Relaxed structures from a DFT study of interstitial O in Ge (Fd-3m)

They can include metastable forms and reference structures, such as a clean host or a free molecule. Learned potentials proposed many of the starting structures, and made any amorphous part.

A periodic cell (Ge256O), relaxed in HSE06:
257
Lattice="-11.372 11.372 11.372 11.372 -11.372 11.372 11.372 11.372 -11.372" pbc="T T T"
Ge 8.534 8.532 -8.525
Ge 7.11 7.109 -7.105
Ge 12.793 7.112 -7.109
Ge 9.963 9.968 -7.115
Ge 7.106 12.791 -7.107
Ge 8.525 5.685 -5.682
Ge 14.213 5.689 -5.688
Ge 5.685 8.527 -5.685
Ge 11.372 8.535 -5.69
Ge 8.532 11.373 -5.688
Ge 5.685 14.212 -5.687
Ge 7.101 4.263 -4.261
Ge 12.792 4.267 -4.266
Ge 4.263 7.104 -4.263
Ge 9.951 7.111 -4.269
Ge 7.109 9.951 -4.266
Ge 4.264 12.793 -4.264
Ge 7.107 15.634 -4.266
Ge 8.524 2.843 -2.842
Ge 14.212 2.845 -2.844
Ge 5.668 5.673 -2.837
Ge 11.37 5.688 -2.846
Ge 2.845 8.53 -2.844
Ge 8.527 8.526 -2.845
Ge 5.688 11.374 -2.845
Ge 11.372 11.37 -2.845
Ge 2.844 14.214 -2.842
Ge 7.101 1.425 -1.418
Ge 12.793 1.421 -1.422
Ge 4.241 4.259 -1.401
Ge 9.949 4.265 -1.425
Ge 15.635 4.265 -1.425
Ge 1.427 7.117 -1.411
Ge 7.104 7.102 -1.426
Ge 12.794 7.108 -1.425
Ge 9.95 9.949 -1.424
Ge 4.269 9.953 -1.421
Ge 1.422 12.793 -1.421
Ge 7.109 12.796 -1.422
Ge 4.264 15.637 -1.422
Ge 1.425 18.479 -1.421
Ge 2.808 0.027 -0.008
Ge 8.524 0 -0.001
Ge 14.212 0.001 0.003
Ge 5.682 2.848 0.008
Ge 11.369 2.838 -0.006
Ge 17.053 2.839 -0.004
Ge 8.528 5.686 -0.003
Ge 14.214 5.685 -0.004
Ge 2.925 5.787 0.019
Ge 0.001 8.538 0.002
Ge 11.373 8.529 -0.003
Ge 5.729 8.567 -0.002
Ge 2.844 11.373 -0.002
Ge 8.545 11.387 -0.003
Ge 0.01 14.213 0.012
Ge 5.686 14.217 -0.001
Ge 2.845 17.059 0.002
O 1.124 3.125 0.725
Ge 7.101 -1.417 1.423
Ge 12.791 -1.422 1.422
Ge 21.217 1.335 1.399
Ge 9.949 1.419 1.419
Ge 15.635 1.419 1.423
Ge 4.238 1.456 1.43
Ge 7.111 4.268 1.426
Ge 12.795 4.254 1.409
Ge 18.47 4.262 1.419
Ge 9.952 7.105 1.416
Ge 4.334 7.174 1.442
Ge 1.425 9.955 1.425
Ge 7.134 9.975 1.422
Ge -1.422 12.793 1.425
Ge 4.263 12.795 1.418
Ge 1.426 15.638 1.427
Ge -1.422 18.479 1.424
Ge 1.415 21.326 1.413
Ge 1.707 4.486 1.68
Ge 2.839 -2.837 2.839
Ge 8.525 -2.84 2.844
Ge 14.211 -2.845 2.843
Ge 0.004 0.024 2.821
Ge 5.669 0.011 2.831
Ge 11.371 0 2.843
Ge 17.055 -0.006 2.842
Ge 8.529 2.839 2.843
Ge 14.215 2.842 2.842
Ge 19.891 2.837 2.831
Ge 11.37 5.667 2.824
Ge 17.054 5.686 2.842
Ge -2.845 8.529 2.844
Ge 8.541 8.535 2.839
Ge 14.215 8.526 2.839
Ge -0.001 11.372 2.846
Ge 5.685 11.375 2.837
Ge -2.844 14.214 2.846
Ge 2.843 14.215 2.844
Ge -0.001 17.059 2.846
Ge -0.012 5.732 2.889
Ge 5.716 5.703 2.861
Ge 2.853 8.544 2.852
Ge 2.986 2.896 2.997
Ge 12.796 7.078 4.235
Ge 7.108 -4.263 4.267
Ge 12.791 -4.266 4.265
Ge 4.262 -1.416 4.26
Ge 9.952 -1.423 4.265
Ge 15.634 -1.425 4.266
Ge 7.108 1.417 4.263
Ge 12.794 1.42 4.263
Ge 1.433 1.453 4.257
Ge -1.422 4.253 4.262
Ge 9.953 4.258 4.261
Ge 15.637 4.262 4.265
Ge 1.434 7.134 4.295
Ge 7.131 7.121 4.274
Ge -1.421 9.949 4.267
Ge 9.958 9.95 4.258
Ge 4.269 9.961 4.272
Ge -4.267 12.791 4.266
Ge 1.419 12.795 4.265
Ge 7.1 12.795 4.254
Ge -1.424 15.637 4.267
Ge 4.259 15.639 4.26
Ge 4.382 4.297 4.382
Ge 11.37 8.484 5.642
Ge 8.531 -5.685 5.689
Ge 5.684 -2.839 5.684
Ge 11.373 -2.844 5.687
Ge 2.839 0.008 5.678
Ge 8.53 -0.003 5.685
Ge 14.215 0 5.685
Ge 0.004 2.846 5.692
Ge 11.374 2.841 5.686
Ge -2.845 5.68 5.68
Ge 2.858 5.699 5.711
Ge 8.539 5.679 5.689
Ge 14.216 5.683 5.685
Ge -5.687 8.528 5.686
Ge 0.003 8.544 5.705
Ge 5.688 8.53 5.688
Ge -2.845 11.371 5.687
Ge 2.839 11.377 5.688
Ge 8.516 11.365 5.667
Ge -5.69 14.211 5.689
Ge -0.003 14.216 5.687
Ge 5.675 14.213 5.674
Ge 5.757 2.834 5.754
Ge 12.802 9.88 7.04
Ge 4.265 -4.263 7.106
Ge 9.955 -4.263 7.113
Ge 1.425 -1.418 7.104
Ge 7.108 -1.422 7.107
Ge 12.795 -1.421 7.108
Ge -1.421 1.422 7.108
Ge 4.268 1.419 7.111
Ge 9.953 1.42 7.108
Ge 1.425 4.268 7.113
Ge 12.795 4.262 7.107
Ge -7.106 7.105 7.109
Ge -1.423 7.105 7.104
Ge 4.271 7.12 7.126
Ge 9.957 7.096 7.103
Ge 7.106 9.948 7.105
Ge -4.269 9.952 7.11
Ge 1.422 9.961 7.12
Ge -7.115 12.797 7.115
Ge -1.425 12.795 7.109
Ge 4.258 12.797 7.104
Ge 9.937 12.778 7.082
Ge 7.092 15.633 7.089
Ge 7.152 4.266 7.151
Ge 11.339 11.255 8.413
Ge 5.687 -5.687 8.526
Ge 11.382 -5.686 8.531
Ge 2.844 -2.841 8.527
Ge 8.53 -2.842 8.53
Ge 5.687 -0.002 8.532
Ge 11.374 -0.001 8.528
Ge -2.842 2.845 8.528
Ge 2.843 2.839 8.53
Ge -5.685 5.684 8.528
Ge -0.002 5.688 8.53
Ge 5.686 5.678 8.536
Ge 11.378 5.683 8.532
Ge -8.525 8.528 8.531
Ge -2.846 8.528 8.527
Ge 2.84 8.535 8.539
Ge 8.515 8.505 8.519
Ge -5.692 11.374 8.533
Ge -0.004 11.377 8.534
Ge 5.674 11.367 8.52
Ge 8.503 14.202 8.5
Ge 8.558 2.839 8.558
Ge 9.905 -7.095 9.906
Ge 7.107 -4.263 9.95
Ge -4.269 7.11 9.95
Ge 9.933 9.919 9.932
Ge 7.091 12.783 9.941
Ge 4.265 -1.422 9.952
Ge 9.95 -1.418 9.951
Ge 1.419 1.419 9.95
Ge 7.109 1.421 9.954
Ge -1.423 4.267 9.951
Ge 4.261 4.259 9.953
Ge 9.969 4.266 9.97
Ge 1.418 7.108 9.953
Ge 7.1 7.095 9.955
Ge -7.12 9.967 9.963
Ge -1.425 9.95 9.95
Ge 4.261 9.951 9.957
Ge 11.148 -8.817 11.115
Ge 8.522 -5.687 11.376
Ge 5.686 -2.844 11.372
Ge 2.843 0 11.371
Ge 8.529 0 11.375
Ge 0.001 2.846 11.37
Ge 5.686 2.842 11.374
Ge -2.846 5.689 11.371
Ge 2.833 5.677 11.371
Ge 8.53 5.683 11.378
Ge -5.691 8.535 11.37
Ge -0.004 8.53 11.373
Ge 5.66 8.5 11.371
Ge 11.368 8.525 11.368
Ge 8.458 11.299 11.35
Ge 4.264 -4.265 12.79
Ge 9.951 -4.258 12.79
Ge 1.422 -1.422 12.791
Ge 7.108 -1.422 12.793
Ge -1.414 1.43 12.794
Ge 4.264 1.421 12.794
Ge -4.266 4.268 12.792
Ge 1.417 4.262 12.795
Ge 7.107 4.263 12.796
Ge -7.108 7.112 12.794
Ge -1.426 7.11 12.794
Ge 4.247 7.09 12.796
Ge 7.067 9.905 12.796
Ge 0.005 0.003 14.212
Ge 5.686 -0.001 14.213
Ge -2.844 2.846 14.212
Ge 2.844 2.844 14.215
Ge -5.687 5.689 14.215
Ge -0.003 5.687 14.214
Ge 5.687 5.686 14.217
Ge 7.106 -4.266 15.635
Ge 4.266 -1.423 15.633
Ge 1.425 1.421 15.635
Ge -1.424 4.265 15.635
Ge 4.266 4.264 15.638
Ge 2.844 -0.004 17.054
Ge -0.005 2.838 17.052
Ge 2.841 5.685 17.057
Ge 1.418 4.26 18.473
Ge 2.812 2.831 19.907
Ge 1.369 1.28 21.17

A periodic cell (Ge256O), relaxed in r2SCAN:
257
Lattice="-11.3521 11.3521 11.3521 11.3521 -11.3521 11.3521 11.3521 11.3521 -11.3521" pbc="T T T"
Ge 8.519 8.519 -8.51
Ge 7.097 7.098 -7.092
Ge 12.77 7.1 -7.096
Ge 9.946 9.952 -7.102
Ge 7.092 12.769 -7.094
Ge 8.509 5.676 -5.671
Ge 14.188 5.68 -5.677
Ge 5.674 8.513 -5.674
Ge 11.352 8.521 -5.68
Ge 8.516 11.354 -5.677
Ge 5.674 14.188 -5.676
Ge 7.087 4.257 -4.252
Ge 12.769 4.26 -4.258
Ge 4.254 7.092 -4.255
Ge 9.933 7.099 -4.261
Ge 7.095 9.934 -4.258
Ge 4.256 12.771 -4.256
Ge 7.094 15.608 -4.258
Ge 8.508 2.839 -2.836
Ge 14.187 2.841 -2.839
Ge 5.656 5.663 -2.83
Ge 11.35 5.679 -2.84
Ge 2.84 8.516 -2.838
Ge 8.511 8.511 -2.84
Ge 5.678 11.355 -2.839
Ge 11.351 11.35 -2.839
Ge 2.838 14.19 -2.837
Ge 7.087 1.423 -1.415
Ge 12.77 1.419 -1.42
Ge 4.229 4.252 -1.396
Ge 9.931 4.258 -1.422
Ge 15.607 4.258 -1.422
Ge 1.424 7.106 -1.407
Ge 7.09 7.09 -1.423
Ge 12.771 7.096 -1.422
Ge 4.262 9.936 -1.418
Ge 9.931 9.932 -1.421
Ge 1.418 12.772 -1.418
Ge 7.096 12.775 -1.419
Ge 4.256 15.61 -1.418
Ge 1.422 18.447 -1.418
Ge 2.801 0.028 -0.008
Ge 8.508 0 0
Ge 14.187 0.002 0.003
Ge 5.67 2.845 0.009
Ge 11.349 2.833 -0.006
Ge 17.022 2.835 -0.004
Ge 8.512 5.677 -0.003
Ge 14.189 5.676 -0.003
Ge 2.919 5.78 0.022
Ge 0 8.524 0.003
Ge 11.353 8.514 -0.003
Ge 5.72 8.554 -0.002
Ge 2.839 11.353 -0.002
Ge 8.53 11.369 -0.003
Ge 0.01 14.189 0.013
Ge 5.675 14.192 0
Ge 2.839 17.03 0.003
O 1.159 3.109 0.698
Ge 7.088 -1.414 1.421
Ge 12.768 -1.419 1.42
Ge 21.184 1.34 1.4
Ge 9.931 1.417 1.417
Ge 15.607 1.418 1.421
Ge 4.228 1.455 1.428
Ge 12.772 4.246 1.407
Ge 7.097 4.261 1.424
Ge 18.437 4.256 1.417
Ge 9.934 7.094 1.413
Ge 4.327 7.165 1.44
Ge 1.422 9.938 1.423
Ge 7.122 9.959 1.42
Ge -1.42 12.772 1.423
Ge 4.254 12.774 1.416
Ge 1.423 15.612 1.426
Ge -1.42 18.448 1.422
Ge 1.412 21.29 1.411
Ge 1.708 4.477 1.677
Ge 2.833 -2.831 2.834
Ge 8.51 -2.834 2.839
Ge 14.186 -2.84 2.839
Ge 0.005 0.026 2.817
Ge 5.658 0.012 2.826
Ge 11.35 0 2.838
Ge 17.024 -0.005 2.838
Ge 8.513 2.835 2.838
Ge 14.189 2.838 2.838
Ge 19.854 2.833 2.828
Ge 11.349 5.657 2.818
Ge 17.023 5.677 2.838
Ge -2.841 8.515 2.839
Ge 2.846 8.53 2.848
Ge 8.526 8.522 2.834
Ge 14.189 8.512 2.834
Ge -0.002 11.353 2.841
Ge 5.674 11.356 2.832
Ge -2.84 14.19 2.842
Ge 2.837 14.19 2.84
Ge -0.002 17.029 2.841
Ge -0.016 5.716 2.878
Ge 5.706 5.694 2.857
Ge 2.982 2.891 2.996
Ge 12.773 7.065 4.227
Ge 7.087 12.773 4.247
Ge 7.095 -4.254 4.26
Ge 12.768 -4.258 4.258
Ge 4.254 -1.413 4.253
Ge 9.934 -1.42 4.258
Ge 15.606 -1.421 4.259
Ge 7.095 1.415 4.256
Ge 12.771 1.418 4.256
Ge 1.43 1.451 4.251
Ge -1.422 4.246 4.256
Ge 9.934 4.251 4.254
Ge 15.608 4.255 4.258
Ge 1.429 7.118 4.283
Ge 7.118 7.109 4.268
Ge -1.419 9.932 4.26
Ge 4.26 9.944 4.265
Ge 9.94 9.933 4.25
Ge -4.26 12.77 4.259
Ge 1.415 12.774 4.259
Ge -1.423 15.611 4.26
Ge 4.252 15.613 4.253
Ge 4.376 4.291 4.377
Ge 11.35 8.468 5.631
Ge 8.516 -5.674 5.68
Ge 14.188 -5.677 5.675
Ge 5.673 -2.834 5.674
Ge 11.353 -2.838 5.677
Ge 2.834 0.008 5.669
Ge 8.515 -0.002 5.675
Ge 14.189 0.001 5.676
Ge 0.003 2.842 5.683
Ge 5.747 2.829 5.746
Ge 11.353 2.836 5.676
Ge -2.842 5.671 5.671
Ge 2.852 5.69 5.702
Ge 8.524 5.67 5.68
Ge 14.19 5.674 5.675
Ge -5.677 8.514 5.677
Ge 0.003 8.528 5.693
Ge 5.677 8.516 5.678
Ge 8.5 11.346 5.657
Ge -2.841 11.351 5.678
Ge 2.834 11.358 5.679
Ge -5.681 14.187 5.679
Ge -0.004 14.192 5.678
Ge 5.665 14.189 5.665
Ge 12.779 9.86 7.025
Ge 4.257 -4.255 7.094
Ge 9.938 -4.254 7.101
Ge 1.422 -1.415 7.093
Ge 7.094 -1.418 7.095
Ge 12.773 -1.417 7.096
Ge -1.419 1.421 7.097
Ge 4.26 1.418 7.1
Ge 9.934 1.419 7.096
Ge 1.422 4.262 7.101
Ge 7.14 4.259 7.14
Ge 12.772 4.255 7.095
Ge -7.094 7.093 7.097
Ge -1.421 7.093 7.092
Ge 4.262 7.108 7.114
Ge 9.939 7.085 7.092
Ge -4.262 9.935 7.098
Ge 1.419 9.943 7.106
Ge 7.093 9.931 7.094
Ge -7.104 12.775 7.103
Ge -1.423 12.773 7.097
Ge 4.251 12.775 7.093
Ge 9.918 12.756 7.07
Ge 7.08 15.606 7.078
Ge 11.317 11.231 8.394
Ge 5.676 -5.677 8.512
Ge 11.363 -5.675 8.517
Ge 2.839 -2.836 8.513
Ge 8.514 -2.836 8.516
Ge 5.677 -0.002 8.518
Ge 11.353 0 8.514
Ge -2.838 2.841 8.514
Ge 2.837 2.835 8.516
Ge 8.543 2.835 8.545
Ge -5.676 5.674 8.513
Ge -0.002 5.679 8.515
Ge 5.675 5.668 8.521
Ge 11.358 5.674 8.518
Ge -8.51 8.514 8.516
Ge -2.841 8.514 8.512
Ge 2.835 8.522 8.525
Ge 8.499 8.49 8.504
Ge 5.665 11.348 8.507
Ge -5.683 11.355 8.519
Ge -0.004 11.356 8.518
Ge 8.49 14.179 8.488
Ge 9.891 -7.08 9.893
Ge 7.094 -4.254 9.932
Ge 4.257 -1.419 9.935
Ge 9.932 -1.415 9.934
Ge 1.416 1.418 9.933
Ge 7.096 1.419 9.938
Ge -1.421 4.26 9.934
Ge 4.253 4.252 9.936
Ge -4.262 7.099 9.933
Ge 1.414 7.097 9.936
Ge 7.087 7.083 9.938
Ge -1.424 9.934 9.933
Ge 4.253 9.935 9.94
Ge 9.914 9.902 9.915
Ge -7.108 9.95 9.946
Ge 7.079 12.762 9.924
Ge 9.951 4.259 9.953
Ge 11.133 -8.802 11.093
Ge 11.347 8.511 11.348
Ge 8.446 11.283 11.333
Ge 8.506 -5.675 11.356
Ge 5.675 -2.838 11.352
Ge 2.837 0.001 11.352
Ge 8.514 0.001 11.356
Ge 0.001 2.842 11.351
Ge 5.675 2.838 11.355
Ge -2.842 5.68 11.351
Ge 2.828 5.669 11.352
Ge 8.515 5.674 11.358
Ge -5.682 8.521 11.35
Ge -0.005 8.516 11.354
Ge 5.65 8.487 11.352
Ge 4.256 -4.257 12.768
Ge 9.931 -4.25 12.768
Ge 1.419 -1.419 12.769
Ge 7.094 -1.419 12.771
Ge -1.412 1.429 12.772
Ge 4.255 1.419 12.772
Ge -4.26 4.261 12.77
Ge 1.414 4.256 12.773
Ge 7.094 4.256 12.775
Ge -7.096 7.1 12.772
Ge -1.424 7.098 12.772
Ge 4.24 7.079 12.774
Ge 7.056 9.89 12.774
Ge 0.004 0.004 14.188
Ge 5.675 -0.001 14.189
Ge -2.84 2.842 14.188
Ge 2.839 2.84 14.191
Ge -5.677 5.68 14.191
Ge -0.004 5.678 14.19
Ge 5.676 5.677 14.193
Ge 7.092 -4.258 15.608
Ge 4.258 -1.42 15.606
Ge 1.422 1.419 15.608
Ge -1.423 4.259 15.609
Ge 4.258 4.257 15.611
Ge 2.839 -0.004 17.024
Ge -0.005 2.834 17.023
Ge 1.414 4.253 18.441
Ge 2.804 2.826 19.874
Ge 1.364 1.272 21.127
